Relaxed structures from a DFT study of F on O's site in amorphous In-Ga-Zn oxide (In:Ga:Zn = 2:2:1)

They can include metastable forms and reference structures, such as a clean host or a free molecule. Learned potentials proposed many of the starting structures, and made any amorphous part.

A periodic cell (FGa28In28O97Zn14, charge +1), relaxed in r2SCAN:
168
Lattice="12.8371 0 0 0 12.8371 0 0 0 12.8371" pbc="T T T"
O 6.849 9.434 0.071
O 6.204 1.511 0.251
O 0.271 0.113 0.427
Ga 7.819 0.636 0.391
O 4.675 11.451 0.389
O 9.211 1.766 0.591
O 2.576 5.048 0.583
Ga 11.566 11.922 0.562
In 5.682 3.528 0.664
O 6.626 6.598 0.685
Ga 11.191 8.78 0.689
Ga 1.323 9.937 0.799
Ga 2.538 3.241 1.072
In 1.004 6.398 1.06
In 8.277 10.644 1.131
O 9.318 4.978 1.181
O 2.005 8.317 1.242
O 9.465 8.899 1.298
O 12.334 10.229 1.29
O 12.477 4.66 1.438
O 3.278 0.687 1.556
O 11.945 7.391 1.665
In 5.581 8.15 1.661
Ga 7.693 5.613 1.801
O 10.231 12.027 1.778
Ga 1.42 0.377 1.885
Zn 10.889 5.781 1.887
O 2.079 11.235 1.886
O 7.41 12.403 1.905
Ga 3.93 11.242 2.095
In 9.288 3.007 2.208
O 7.06 3.888 2.162
O 1.434 2.373 2.312
O 4.175 3.453 2.343
O 11.246 2.359 2.576
Ga 12.761 3.349 2.779
O 4.316 6.72 2.801
O 7.217 9.449 2.762
O 4.391 9.526 2.787
In 4.361 1.385 3.184
O 1.279 6.502 3.19
In 2.729 8.109 3.219
Zn 12.637 10.807 3.217
In 10.844 0.429 3.347
O 7.696 6.656 3.266
In 8.924 8.276 3.288
O 0.273 12.816 3.291
Ga 4.151 5.009 3.448
Ga 7.438 0.204 3.642
F 10.902 9.156 3.585
O 4.723 12.04 3.608
O 8.946 1.287 3.743
O 6.303 1.718 3.777
O 10.495 6.402 3.815
In 12.367 7.537 3.928
O 0.791 9.316 3.928
Ga 6.881 3.5 4.114
O 8.759 3.974 4.064
In 5.984 10.219 4.298
O 12.756 4.024 4.496
O 5.68 4.829 4.484
O 11.314 11.534 4.523
O 2.897 4.549 4.703
Zn 6.536 6.512 4.817
O 7.448 11.646 4.849
Zn 1.262 5.478 4.929
O 3.35 1.218 4.951
Ga 9.769 5.256 5.095
O 5.915 8.229 5.251
O 2.847 8.441 5.291
In 0.408 0.105 5.423
O 11.306 1.288 5.427
O 9.09 8.834 5.371
Ga 10.463 10.153 5.39
Zn 9.112 2.361 5.459
O 0.39 6.945 5.747
Ga 1.393 9.614 5.673
O 1.87 11.488 5.718
In 2.727 2.92 5.94
In 3.918 12.306 5.911
Ga 12.162 3.005 5.967
O 7.11 3.078 6.003
O 10.373 3.803 6.12
O 8.149 5.988 6.062
O 0.918 1.968 6.191
Ga 4.412 8.563 6.192
O 4.718 10.425 6.221
O 11.909 9.367 6.258
Ga 9.098 7.528 6.685
O 5.85 0.094 6.843
Ga 10.573 0.228 6.823
O 8.746 0.946 6.799
O 10.632 6.475 6.774
O 9.796 11.298 6.773
Ga 6.086 1.864 6.991
In 7.702 11.843 7.035
O 12.386 12.253 7.341
O 4.341 2.44 7.365
In 12.401 7.63 7.506
O 1.447 9.595 7.532
O 2.489 4.254 7.645
In 7.396 4.557 7.554
O 12.511 3.849 7.653
Zn 11.378 10.488 7.874
O 4.191 8.185 7.98
O 6.764 10.185 7.983
Zn 1.447 11.551 7.984
O 5.547 5.348 8.105
O 3.372 12.241 8.129
In 10.78 4.811 8.178
O 10.856 1.326 8.329
Ga 4.208 4.118 8.301
O 8.805 7.907 8.411
O 6.825 2.584 8.55
Ga 2.451 8.508 8.647
In 4.743 10.509 8.58
Ga 1.128 3.518 8.702
O 9.004 4.038 8.734
In 8.852 1.729 8.841
O 1.258 7.169 8.781
O 11.701 8.96 9.057
Ga 7.576 9.079 9.166
Ga 11.9 0.16 9.336
In 3.574 1.201 9.324
O 8.244 12.349 9.251
O 1.554 1.855 9.366
Zn 5.039 6.84 9.356
O 11.618 6.27 9.464
O 10.816 11.478 9.5
O 3.137 9.752 9.808
O 0.61 11.9 9.809
O 4.195 3.342 9.968
O 6.384 7.998 10.08
O 1.065 4.552 10.239
Ga 0.498 6.314 10.23
In 10.228 7.8 10.179
O 5.353 0.903 10.503
O 8.77 9.563 10.512
O 5.537 10.896 10.504
Zn 6.76 12.388 10.459
In 6.418 2.725 10.626
O 3.694 6.277 10.594
Ga 9.319 11.376 10.657
O 8.377 1.856 10.831
In 12.241 10.197 10.755
Zn 2.34 11.209 10.765
O 11.726 1.092 10.952
O 2.798 0.188 11.207
In 2.911 4.469 11.345
O 8.984 6.585 11.33
In 0.909 1.127 11.405
O 10.703 3.877 11.649
Zn 10.145 2.025 11.685
O 1.148 6.912 11.818
O 11.462 8.471 11.765
O 6.935 4.229 11.932
Zn 8.989 4.732 11.895
Zn 2.991 7.619 11.864
In 7.379 7.683 11.88
O 1.203 10.13 11.852
O 10.742 11.142 11.995
Ga 5.271 10.077 12.1
O 8.075 11.996 12.087
O 1.231 2.913 12.422
Zn 12.372 3.789 12.433
In 4.387 0.616 12.505
O 3.893 2.85 12.589
O 4.427 8.549 12.646

A periodic cell (FGa28In28O97Zn14, charge +1), relaxed in HSE06:
168
Lattice="12.8371 0 0 0 12.8371 0 0 0 12.8371" pbc="T T T"
O 6.841 9.435 0.041
O 6.181 1.475 0.297
O 0.289 0.112 0.43
Ga 7.811 0.627 0.419
O 4.67 11.455 0.388
O 9.168 1.793 0.601
O 2.55 5.05 0.578
Ga 11.578 11.931 0.551
In 5.688 3.489 0.674
O 6.666 6.638 0.684
Ga 11.187 8.778 0.706
Ga 1.314 9.941 0.802
Ga 2.533 3.249 1.073
In 0.983 6.403 1.063
In 8.246 10.637 1.109
O 9.32 4.978 1.198
O 1.988 8.317 1.241
O 9.465 8.941 1.312
O 12.329 10.23 1.291
O 12.48 4.659 1.456
O 3.283 0.664 1.582
In 5.573 8.157 1.63
O 11.94 7.391 1.673
Ga 7.693 5.617 1.798
O 10.26 12.071 1.765
Ga 1.419 0.357 1.899
Zn 10.893 5.776 1.932
O 2.08 11.229 1.883
O 7.438 12.385 1.925
Ga 3.926 11.246 2.092
In 9.288 3.01 2.22
O 7.049 3.905 2.162
O 1.428 2.36 2.293
O 4.176 3.449 2.345
O 11.238 2.363 2.59
O 7.187 9.448 2.733
Ga 12.764 3.335 2.781
O 4.329 6.704 2.768
O 4.388 9.519 2.76
In 4.381 1.379 3.176
O 1.274 6.524 3.19
In 2.755 8.078 3.182
Zn 12.57 10.785 3.231
O 7.748 6.649 3.267
In 8.896 8.306 3.271
O 0.266 12.796 3.311
In 10.845 0.43 3.354
Ga 4.172 5.003 3.451
F 10.89 9.115 3.593
O 4.728 12.024 3.607
Ga 7.45 0.202 3.654
O 8.955 1.279 3.758
O 6.319 1.72 3.753
O 10.541 6.37 3.841
In 12.375 7.545 3.968
O 0.774 9.337 3.976
Ga 6.884 3.501 4.115
O 8.755 3.965 4.066
In 5.976 10.225 4.275
O 12.796 3.994 4.497
O 5.702 4.847 4.477
O 11.239 11.51 4.506
O 2.921 4.555 4.712
Zn 6.579 6.525 4.812
Zn 1.27 5.473 4.915
O 7.417 11.649 4.861
O 3.436 1.253 4.965
Ga 9.777 5.247 5.1
O 5.938 8.25 5.231
O 2.928 8.453 5.232
O 9.013 8.833 5.338
In 0.413 0.102 5.427
O 11.323 1.272 5.439
Ga 10.371 10.163 5.4
Zn 9.12 2.359 5.468
Ga 1.57 9.678 5.605
O 1.935 11.54 5.689
O 0.402 6.933 5.758
In 2.744 2.924 5.939
In 3.958 12.34 5.928
Ga 12.183 2.99 5.963
O 7.099 3.081 6.007
O 10.399 3.792 6.098
O 8.166 5.988 6.072
O 0.948 1.956 6.169
Ga 4.46 8.567 6.198
O 4.7 10.434 6.246
O 11.675 9.274 6.323
Ga 9.134 7.54 6.665
Ga 10.584 0.213 6.832
O 8.755 0.959 6.82
O 10.638 6.455 6.776
O 9.752 11.321 6.778
O 5.865 0.109 6.864
Ga 6.087 1.879 7.01
In 7.696 11.858 7.052
O 12.386 12.207 7.285
O 4.345 2.441 7.38
O 1.413 9.59 7.437
In 7.402 4.557 7.548
In 12.4 7.645 7.491
O 2.498 4.239 7.642
O 12.508 3.808 7.663
Zn 11.349 10.459 7.88
O 4.168 8.153 7.957
O 6.751 10.206 8.002
Zn 1.438 11.551 7.971
O 5.559 5.328 8.118
O 3.372 12.278 8.126
In 10.799 4.811 8.16
Ga 4.212 4.109 8.311
O 10.863 1.28 8.351
O 8.836 7.946 8.385
O 6.832 2.597 8.558
Ga 2.433 8.53 8.578
In 4.736 10.553 8.572
Ga 1.137 3.519 8.704
O 9.027 4.023 8.68
In 8.863 1.734 8.837
O 1.247 7.201 8.777
O 11.735 8.946 9.095
Ga 7.581 9.075 9.147
In 3.569 1.212 9.344
O 8.238 12.345 9.272
Ga 11.877 0.134 9.385
O 1.563 1.867 9.388
Zn 5.03 6.834 9.354
O 11.617 6.255 9.465
O 10.804 11.454 9.495
O 3.091 9.81 9.706
O 0.59 11.89 9.786
O 4.186 3.338 9.976
O 6.398 7.985 10.058
O 1.092 4.571 10.22
Ga 0.504 6.323 10.217
In 10.239 7.794 10.172
O 5.347 0.918 10.524
O 8.758 9.556 10.508
O 5.5 10.909 10.505
Zn 6.75 12.388 10.475
In 6.427 2.725 10.62
O 3.707 6.255 10.616
Ga 9.31 11.364 10.655
O 8.38 1.864 10.811
In 12.233 10.18 10.768
Zn 2.311 11.22 10.755
O 11.73 1.081 10.983
O 2.786 0.196 11.214
In 2.908 4.459 11.35
O 8.975 6.593 11.306
In 0.91 1.149 11.416
Zn 10.129 2.027 11.7
O 10.699 3.868 11.671
O 1.129 6.905 11.821
O 11.426 8.481 11.781
O 6.916 4.201 11.948
Zn 9.005 4.753 11.916
Zn 2.99 7.577 11.881
In 7.383 7.694 11.855
O 1.192 10.139 11.855
O 10.756 11.167 11.978
Ga 5.258 10.086 12.098
O 8.075 11.996 12.103
O 1.227 2.927 12.414
In 4.369 0.616 12.514
Zn 12.366 3.803 12.459
O 3.888 2.846 12.606
O 4.415 8.559 12.638

A periodic cell (FGa28In28O97Zn14, charge -1), relaxed in r2SCAN:
168
Lattice="12.8371 0 0 0 12.8371 0 0 0 12.8371" pbc="T T T"
O 0.412 0.134 0.344
O 6.287 1.561 0.254
O 4.763 11.393 0.343
Ga 7.829 0.571 0.4
O 2.605 5.085 0.527
O 9.323 1.59 0.596
In 5.722 3.627 0.708
Ga 1.245 9.915 0.724
Ga 11.544 12.113 0.703
Ga 11.141 8.818 0.762
In 7.931 10.366 0.766
O 6.484 6.398 0.905
Ga 2.661 3.301 1.077
In 0.999 6.395 1.084
O 9.419 4.995 1.166
O 1.886 8.315 1.259
O 9.409 9.013 1.293
O 12.289 10.286 1.283
O 12.581 4.638 1.466
O 3.402 0.628 1.563
O 11.911 7.376 1.64
In 5.401 8.118 1.56
Ga 1.519 0.481 1.807
O 2.025 11.22 1.784
O 7.619 12.174 1.802
Ga 7.84 5.668 1.915
Zn 10.969 5.72 1.995
Ga 3.863 11.248 2.006
O 7.243 3.886 2.079
In 9.303 2.929 2.16
O 1.516 2.439 2.257
O 4.227 3.524 2.344
O 6.903 9.39 2.596
O 11.286 2.465 2.683
O 4.23 9.521 2.717
O 4.207 6.766 2.771
Ga 0.017 3.378 2.858
In 11.061 0.331 3.026
In 4.55 1.291 3.195
O 1.273 6.459 3.223
In 2.639 8.147 3.233
Zn 0.112 10.922 3.153
O 0.555 0.113 3.31
O 8.124 6.756 3.333
In 8.792 8.761 3.334
Ga 4.216 5.072 3.453
O 9.128 1.015 3.644
F 10.985 8.99 3.6
O 4.571 11.958 3.606
Ga 8.128 12.287 3.602
O 6.428 1.74 3.668
O 9.322 10.847 3.661
O 10.835 6.031 3.909
O 0.82 9.309 3.903
In 12.381 7.491 3.969
Ga 6.867 3.447 4.088
O 8.779 3.792 4.087
O 5.889 4.997 4.235
In 5.771 10.204 4.223
O 11.678 11.655 4.529
O 0.217 3.909 4.617
Zn 6.749 6.633 4.736
O 3.066 4.643 4.816
O 3.425 1.238 4.925
Ga 9.732 5.161 5.038
Zn 1.376 5.538 5.019
O 7.096 11.63 4.973
O 5.848 8.228 5.194
Ga 10.444 10.344 5.15
Zn 9.257 2.213 5.297
O 2.787 8.464 5.308
In 0.36 0.11 5.441
O 11.284 1.37 5.472
O 9.142 8.83 5.469
Ga 1.286 9.629 5.691
O 0.451 7.004 5.796
O 1.827 11.485 5.794
In 2.665 2.907 5.866
In 3.871 12.308 5.923
Ga 12.184 3.009 6.04
O 6.918 3.14 5.993
O 8.245 5.977 6.059
O 10.406 3.84 6.151
Ga 4.356 8.523 6.177
O 11.922 9.514 6.181
O 0.931 1.906 6.332
O 4.617 10.394 6.283
O 9.788 11.394 6.672
Ga 10.52 0.307 6.829
O 8.666 1.008 6.754
Ga 9.147 7.554 6.751
O 5.774 0.067 7.026
Ga 6.049 1.845 6.977
O 10.719 6.607 6.971
In 7.655 11.825 7.045
O 4.273 2.382 7.354
O 12.344 12.316 7.433
In 7.373 4.558 7.497
In 12.41 7.81 7.483
O 2.447 4.252 7.605
O 1.357 9.563 7.572
O 12.482 3.854 7.726
Zn 11.26 10.53 7.82
O 4.074 8.088 7.936
O 5.492 5.313 8.018
O 6.738 10.142 8.033
Zn 1.382 11.555 7.988
O 3.305 12.225 8.141
Ga 4.171 4.068 8.227
In 10.765 4.88 8.198
O 10.769 1.368 8.347
O 6.768 2.616 8.543
O 8.677 7.824 8.483
In 4.696 10.531 8.519
Ga 1.131 3.506 8.711
O 8.972 4.082 8.704
Ga 2.379 8.48 8.666
In 8.782 1.807 8.824
O 1.126 7.186 8.857
O 11.591 9.012 9.056
Zn 4.897 6.784 9.202
O 8.213 12.435 9.219
Ga 11.886 0.206 9.301
In 3.588 1.183 9.289
Ga 7.478 9.027 9.276
O 1.573 1.844 9.361
O 10.788 11.524 9.515
O 11.413 6.175 9.783
O 3.136 9.72 9.784
O 4.151 3.326 9.914
O 0.594 11.927 9.854
O 6.278 7.83 10.057
O 1.066 4.552 10.239
In 10.108 7.898 10.213
Ga 0.36 6.266 10.272
O 5.511 10.845 10.445
Zn 6.689 12.371 10.378
O 5.372 0.94 10.499
O 8.751 9.673 10.455
In 6.37 2.813 10.617
O 3.679 6.269 10.593
Ga 9.284 11.463 10.634
Zn 2.319 11.181 10.748
O 8.358 2.016 10.845
In 12.14 10.297 10.803
O 11.765 1.177 10.892
O 2.873 0.138 11.182
In 0.96 1.083 11.344
In 2.937 4.426 11.319
O 8.87 6.637 11.394
Zn 10.152 2.022 11.659
In 6.844 6.766 11.728
O 10.936 3.784 11.769
O 6.419 4.543 11.752
O 1.015 6.892 11.84
Zn 2.815 7.592 11.778
O 11.324 8.61 11.799
O 1.168 10.043 11.769
Zn 9.754 5.142 11.944
Ga 5.173 9.947 11.984
O 7.944 11.975 11.994
O 10.693 11.401 12.076
O 1.427 2.864 12.363
In 4.457 0.623 12.492
Zn 12.611 3.721 12.508
O 3.991 2.843 12.603
O 4.176 8.552 12.612
O 6.665 9.042 12.676

A periodic cell (FGa28In28O97Zn14, charge -1), relaxed in HSE06:
168
Lattice="12.8371 0 0 0 12.8371 0 0 0 12.8371" pbc="T T T"
O 0.42 0.136 0.35
O 6.267 1.529 0.268
Ga 7.817 0.56 0.428
O 4.74 11.428 0.355
O 2.564 5.078 0.53
O 9.291 1.603 0.608
In 5.725 3.571 0.72
Ga 1.249 9.927 0.727
Ga 11.561 12.104 0.694
Ga 11.142 8.819 0.768
In 7.936 10.37 0.782
O 6.53 6.445 0.854
Ga 2.654 3.301 1.087
In 0.974 6.402 1.083
O 9.436 4.997 1.173
O 1.867 8.317 1.257
O 9.416 9.035 1.3
O 12.295 10.28 1.294
O 12.574 4.644 1.495
In 5.427 8.132 1.519
O 3.393 0.642 1.583
O 11.91 7.381 1.644
Ga 1.51 0.466 1.825
O 2.032 11.22 1.787
O 7.62 12.163 1.819
Ga 7.843 5.675 1.88
Zn 10.967 5.735 2.036
Ga 3.861 11.242 2.013
O 7.245 3.907 2.06
O 1.495 2.432 2.245
In 9.301 2.937 2.162
O 4.227 3.531 2.334
O 6.911 9.379 2.593
O 11.272 2.455 2.688
O 4.237 6.752 2.726
O 4.249 9.514 2.694
Ga 0.005 3.365 2.865
In 11.046 0.317 3.014
In 4.572 1.27 3.188
O 1.271 6.489 3.219
In 2.676 8.116 3.182
Zn 0.057 10.896 3.181
O 0.537 0.09 3.318
O 8.133 6.75 3.299
In 8.794 8.748 3.322
Ga 4.23 5.07 3.446
O 6.44 1.768 3.605
F 10.99 8.98 3.613
O 4.574 11.942 3.612
Ga 8.125 12.279 3.618
O 9.136 0.993 3.66
O 9.298 10.832 3.671
O 10.843 6.059 3.939
In 12.4 7.515 4.004
O 0.853 9.328 3.959
Ga 6.868 3.456 4.087
O 8.778 3.786 4.083
O 5.895 5.007 4.235
In 5.788 10.194 4.2
O 11.643 11.646 4.55
O 0.199 3.918 4.609
Zn 6.788 6.639 4.723
O 3.062 4.626 4.792
O 3.524 1.269 4.946
Ga 9.741 5.155 5.039
Zn 1.372 5.53 5
O 7.072 11.632 4.98
O 5.905 8.252 5.199
O 2.928 8.459 5.235
Ga 10.366 10.345 5.18
Zn 9.282 2.21 5.295
In 0.327 0.091 5.442
O 9.036 8.813 5.439
O 11.283 1.37 5.501
Ga 1.568 9.677 5.622
O 0.483 7.017 5.799
O 1.887 11.539 5.771
In 2.689 2.901 5.864
In 3.913 12.337 5.937
Ga 12.196 3.004 6.035
O 6.884 3.144 5.99
O 10.425 3.841 6.136
O 8.262 5.966 6.059
Ga 4.444 8.517 6.209
O 0.951 1.897 6.268
O 11.641 9.451 6.265
O 4.584 10.396 6.338
Ga 9.176 7.563 6.731
O 9.723 11.434 6.678
Ga 10.505 0.311 6.845
O 8.653 1.041 6.773
O 5.783 0.072 7.04
Ga 6.05 1.852 6.998
O 10.733 6.605 6.983
In 7.64 11.835 7.062
O 4.277 2.374 7.378
In 12.406 7.856 7.447
O 12.33 12.304 7.42
In 7.379 4.55 7.481
O 1.335 9.551 7.454
O 2.46 4.233 7.592
O 12.478 3.823 7.731
O 4.032 7.993 7.901
Zn 11.179 10.512 7.85
O 5.509 5.287 8.042
Zn 1.368 11.559 7.97
O 6.717 10.16 8.072
O 3.297 12.273 8.136
Ga 4.177 4.057 8.237
In 10.781 4.886 8.188
O 10.758 1.34 8.373
O 6.773 2.625 8.55
O 8.707 7.856 8.461
In 4.692 10.616 8.532
Ga 2.365 8.493 8.588
Ga 1.139 3.516 8.708
O 8.986 4.079 8.658
In 8.784 1.816 8.824
O 1.105 7.229 8.848
O 11.62 8.997 9.1
Zn 4.887 6.775 9.205
O 8.203 12.435 9.238
Ga 11.878 0.18 9.311
In 3.568 1.202 9.309
Ga 7.486 9.013 9.27
O 1.564 1.858 9.37
O 10.776 11.508 9.524
O 3.094 9.769 9.669
O 11.416 6.151 9.796
O 0.581 11.904 9.827
O 4.135 3.325 9.923
O 6.305 7.794 10.049
O 1.105 4.587 10.208
In 10.12 7.887 10.209
Ga 0.365 6.286 10.257
Zn 6.687 12.381 10.408
O 5.355 0.952 10.512
O 8.75 9.662 10.452
O 5.452 10.892 10.467
In 6.37 2.799 10.609
O 3.736 6.238 10.65
Ga 9.275 11.448 10.64
Zn 2.295 11.188 10.727
O 8.357 2.032 10.83
In 12.135 10.276 10.809
O 11.765 1.144 10.903
O 2.851 0.15 11.182
In 2.927 4.417 11.331
In 0.949 1.097 11.352
O 8.875 6.601 11.352
Zn 10.146 2.014 11.666
In 6.854 6.672 11.671
O 10.947 3.762 11.789
O 6.418 4.498 11.769
O 1.02 6.885 11.838
Zn 2.84 7.55 11.804
O 11.308 8.602 11.81
O 1.157 10.067 11.777
Zn 9.775 5.131 11.952
Ga 5.163 9.989 12.009
O 7.956 11.978 12.011
O 10.707 11.389 12.074
O 1.421 2.871 12.352
In 4.425 0.63 12.497
O 3.981 2.84 12.615
Zn 12.607 3.72 12.56
O 4.157 8.594 12.613
O 6.647 9.106 12.688

A periodic cell (Ga28In28O98Zn14), relaxed in r2SCAN:
168
Lattice="12.8371 0 0 0 12.8371 0 0 0 12.8371" pbc="T T T"
O 0.391 0.151 0.387
O 4.68 11.365 0.378
O 9.038 1.838 0.516
O 2.593 5.082 0.535
Ga 11.61 12.048 0.497
Ga 7.813 0.511 0.579
O 6.162 1.394 0.669
In 5.744 3.517 0.687
Ga 11.147 8.853 0.748
Ga 1.253 9.933 0.78
In 7.985 10.328 0.765
O 6.445 6.363 0.902
Ga 2.661 3.306 1.084
In 1.003 6.408 1.126
O 9.372 5.029 1.194
O 1.877 8.327 1.307
O 9.427 8.941 1.337
O 12.281 10.32 1.299
O 12.517 4.727 1.481
O 3.336 0.66 1.606
In 5.406 8.11 1.587
O 10.45 12.556 1.712
O 11.871 7.496 1.805
Ga 1.476 0.536 1.861
Ga 7.77 5.632 1.94
O 1.99 11.229 1.886
O 7.601 12.056 1.91
Zn 10.898 5.821 2.017
Ga 3.842 11.241 2.064
In 9.324 2.972 2.154
O 7.154 3.844 2.178
O 1.483 2.499 2.281
O 4.242 3.492 2.336
O 6.916 9.345 2.626
O 11.291 2.556 2.693
O 4.199 6.761 2.785
O 4.228 9.522 2.762
Ga 0.014 3.482 2.875
In 4.495 1.308 3.233
Zn 0.037 10.982 3.163
O 0.453 0.168 3.325
O 1.252 6.474 3.258
In 2.635 8.145 3.263
In 8.761 8.658 3.35
In 11.103 0.579 3.417
Ga 4.226 5.056 3.442
O 8.026 6.711 3.366
O 4.64 11.983 3.608
Ga 8.358 12.114 3.599
O 9.532 10.619 3.653
O 9.011 1.02 3.782
O 10.753 6.182 3.944
O 0.673 9.316 3.918
O 8.84 3.876 4.014
In 12.374 7.507 4.024
Ga 6.906 3.555 4.15
In 5.799 10.22 4.231
O 6.02 1.948 4.392
O 5.831 5.019 4.367
O 0.164 3.969 4.644
O 11.705 11.669 4.644
O 3.015 4.618 4.737
O 3.128 1.094 4.826
Zn 6.703 6.651 4.827
O 7.298 11.46 4.969
Ga 9.734 5.178 5.073
Zn 1.388 5.548 5.058
O 5.819 8.261 5.233
O 2.74 8.54 5.31
Ga 10.48 10.339 5.253
Zn 9.145 2.284 5.402
O 9.391 8.683 5.395
In 0.467 0.134 5.503
O 11.299 1.375 5.504
Ga 1.202 9.634 5.726
In 2.658 2.885 5.781
O 0.474 7.007 5.835
O 1.833 11.451 5.844
In 3.885 12.338 5.943
O 7.346 3.228 6.013
Ga 12.172 3.046 6.074
O 8.259 6.003 6.094
O 10.391 3.838 6.176
Ga 4.314 8.579 6.195
O 11.961 9.453 6.172
O 4.622 10.429 6.331
O 0.91 1.957 6.375
Ga 6.108 1.901 6.537
O 9.803 11.338 6.723
O 8.701 0.913 6.782
Ga 9.21 7.516 6.784
O 5.802 0.127 6.868
Ga 10.552 0.274 6.864
O 4.407 2.545 6.987
O 10.756 6.548 7.045
In 7.634 11.817 7.064
In 12.438 7.742 7.545
O 12.352 12.308 7.452
O 2.46 4.221 7.566
In 7.412 4.589 7.589
O 1.316 9.566 7.623
O 12.486 3.866 7.763
Zn 11.305 10.503 7.844
O 4.04 8.091 7.944
O 5.511 5.33 8.023
Zn 1.406 11.557 8.037
Ga 4.22 4.031 8.088
O 6.732 10.134 8.059
O 3.339 12.278 8.175
In 10.768 4.837 8.291
O 10.764 1.356 8.385
O 6.728 2.59 8.405
O 8.693 7.838 8.485
In 4.712 10.55 8.567
Ga 1.169 3.501 8.694
Ga 2.373 8.509 8.701
In 8.725 1.758 8.784
O 8.975 4.068 8.811
O 1.154 7.186 8.929
O 11.576 8.964 9.063
Zn 4.879 6.781 9.187
Ga 11.854 0.178 9.349
Ga 7.474 9.012 9.296
O 8.197 12.377 9.257
In 3.585 1.155 9.406
O 1.566 1.84 9.395
O 10.785 11.485 9.496
O 4.152 3.266 9.788
O 11.432 6.153 9.846
O 3.134 9.76 9.803
O 0.587 11.918 9.879
O 6.264 7.821 10.06
O 1.12 4.548 10.232
Ga 0.377 6.245 10.328
In 10.087 7.853 10.253
In 6.35 2.859 10.455
O 8.738 9.627 10.501
O 5.512 10.879 10.5
Zn 6.721 12.407 10.486
O 5.386 0.962 10.622
Ga 9.285 11.413 10.628
O 3.791 6.212 10.671
O 8.276 1.976 10.783
In 12.167 10.201 10.763
Zn 2.312 11.188 10.806
O 11.687 1.071 10.995
O 2.841 0.149 11.243
In 2.968 4.383 11.306
In 0.918 1.103 11.364
O 8.814 6.591 11.383
Zn 10.044 2.023 11.642
In 6.78 6.717 11.721
O 10.9 3.753 11.799
O 6.422 4.472 11.753
Zn 2.868 7.5 11.836
O 11.373 8.499 11.82
O 1.149 10.072 11.828
O 1.04 6.89 11.887
Zn 9.699 5.102 11.954
Ga 5.165 9.944 12.021
O 10.698 11.195 12.01
O 7.988 11.984 12.077
O 1.383 2.865 12.399
In 4.437 0.59 12.567
O 3.972 2.833 12.57
Zn 12.564 3.716 12.567
O 4.181 8.532 12.644
O 6.659 9.043 12.71
